Relaxed structures: RbNa2Au3BiSb

In RbNa2Au3BiSb, every Sb atom was replaced by P or As. Each began in the structure of RbNa2Au3BiSb, and the atoms and the lattice relaxed within its symmetry.

RbNa2Au3BiSb (R3m), relaxed in HSE06 (VASP):
{"group": "R3m", "cell": {"a": 5.979, "c": 21.924}, "sites": [["Au", "9b", 0.1674, 0.3347, 0.8309], ["Bi", "3a", 0, 0, 0.2642], ["Na", "3a", 0, 0, 0.4262], ["Na", "3a", 0, 0, 0.5782], ["Rb", "3a", 0, 0, 0.0016], ["Sb", "3a", 0, 0, 0.7372]]}

RbNa2Au3BiSb (R3m), relaxed in PBEsol (GPAW):
{"group": "R3m", "cell": {"a": 5.865, "c": 21.614}, "sites": [["Au", "9b", 0.1672, 0.3343, 0.8312], ["Bi", "3a", 0, 0, 0.2673], ["Na", "3a", 0, 0, 0.4274], ["Na", "3a", 0, 0, 0.5756], ["Rb", "3a", 0, 0, 0.0019], ["Sb", "3a", 0, 0, 0.7343]]}

RbNa2Au3BiSb (R3m), relaxed in LDA (SIESTA):
{"group": "R3m", "cell": {"a": 5.729, "c": 21.176}, "sites": [["Au", "9b", 0.1669, 0.3338, 0.8316], ["Bi", "3a", 0, 0, 0.2718], ["Na", "3a", 0, 0, 0.4288], ["Na", "3a", 0, 0, 0.5731], ["Rb", "3a", 0, 0, 0.0015], ["Sb", "3a", 0, 0, 0.7299]]}

RbNa2Au3BiP (R3m), relaxed in PBEsol (GPAW) (doubtful: two programs disagree under PBEsol):
{"group": "R3m", "cell": {"a": 5.873, "c": 20.475}, "sites": [["Au", "9b", 0.0011, 0.5006, 0.5085], ["Bi", "3a", 0, 0, 0.7334], ["Na", "3a", 0, 0, 0.4127], ["Na", "3a", 0, 0, 0.573], ["P", "3a", 0, 0, 0.2587], ["Rb", "3a", 0, 0, 0.9966]]}

RbNa2Au3BiP (R3m), relaxed in r2SCAN (VASP) (doubtful: two programs disagree under PBEsol):
{"group": "R3m", "cell": {"a": 5.935, "c": 20.552}, "sites": [["Au", "9b", 0.0014, 0.5007, 0.5093], ["Bi", "3a", 0, 0, 0.7345], ["Na", "3a", 0, 0, 0.4107], ["Na", "3a", 0, 0, 0.5729], ["P", "3a", 0, 0, 0.2571], ["Rb", "3a", 0, 0, 0.997]]}

RbNa2Au3BiP (R3m), relaxed in mBEEF (VASP):
{"group": "R3m", "cell": {"a": 5.933, "c": 20.436}, "sites": [["Au", "9b", 0.0005, 0.5002, 0.4914], ["Bi", "3a", 0, 0, 0.2632], ["Na", "3a", 0, 0, 0.425], ["Na", "3a", 0, 0, 0.5912], ["P", "3a", 0, 0, 0.7439], ["Rb", "3a", 0, 0, 0.0023]]}

RbNa2Au3BiP (R3m), relaxed in LDA (SIESTA):
{"group": "R3m", "cell": {"a": 5.729, "c": 20.092}, "sites": [["Au", "9b", 0.0013, 0.5006, 0.508], ["Bi", "3a", 0, 0, 0.7289], ["Na", "3a", 0, 0, 0.4166], ["Na", "3a", 0, 0, 0.5722], ["P", "3a", 0, 0, 0.2623], ["Rb", "3a", 0, 0, 0.996]]}

RbNa2Au3BiAs (R3m), relaxed in PBEsol (GPAW):
{"group": "R3m", "cell": {"a": 5.849, "c": 20.919}, "sites": [["As", "3a", 0, 0, 0.7373], ["Au", "9b", 0.1669, 0.3337, 0.8277], ["Bi", "3a", 0, 0, 0.2671], ["Na", "3a", 0, 0, 0.4266], ["Na", "3a", 0, 0, 0.581], ["Rb", "3a", 0, 0, 0.0048]]}

RbNa2Au3BiAs (R3m), relaxed in r2SCAN (VASP):
{"group": "R3m", "cell": {"a": 5.902, "c": 21.04}, "sites": [["As", "3a", 0, 0, 0.7387], ["Au", "9b", 0.1669, 0.3338, 0.8272], ["Bi", "3a", 0, 0, 0.2658], ["Na", "3a", 0, 0, 0.4265], ["Na", "3a", 0, 0, 0.5824], ["Rb", "3a", 0, 0, 0.0049]]}

RbNa2Au3BiAs (R3m), relaxed in LDA (SIESTA):
{"group": "R3m", "cell": {"a": 5.708, "c": 20.525}, "sites": [["As", "3a", 0, 0, 0.2668], ["Au", "9b", 0.0003, 0.5002, 0.5051], ["Bi", "3a", 0, 0, 0.7285], ["Na", "3a", 0, 0, 0.4217], ["Na", "3a", 0, 0, 0.5724], ["Rb", "3a", 0, 0, 0.9952]]}
